Relaxed point defects in LaMg9Pd3 (C2/m)

Each is one defect in a periodic cell, named by the atoms that it adds and removes. Nearby atoms may have rearranged, and its site needn't be the most stable one. Unless it was free, the lattice is the bulk crystal's, which may come from another functional.

One interstitial H atom (HLaMg9Pd3), relaxed in r2SCAN with the lattice free:
14
Lattice="2.5265 0 -6.8511 8.0528 0 -6.8762 -18.8688 -6.9958 13.765" pbc="T T T"
Mg 5.346 -1.615 -8.32
La 2.491 -0.033 -6.82
H 5.502 -0.033 -6.846
Pd 4.018 -0.033 -3.477
Mg 1.256 -0.033 -3.39
Mg -2.8 -4.53 -2.21
Mg -0.037 -2.532 -2.222
Mg -5.47 -5.447 -1.431
Pd -6.877 -3.536 0.046
Pd -4.114 -3.526 0.033
Mg -2.76 -1.626 1.486
Mg -8.186 -4.54 2.305
Mg -5.422 -2.522 2.292
Mg -13.576 -5.435 8.375
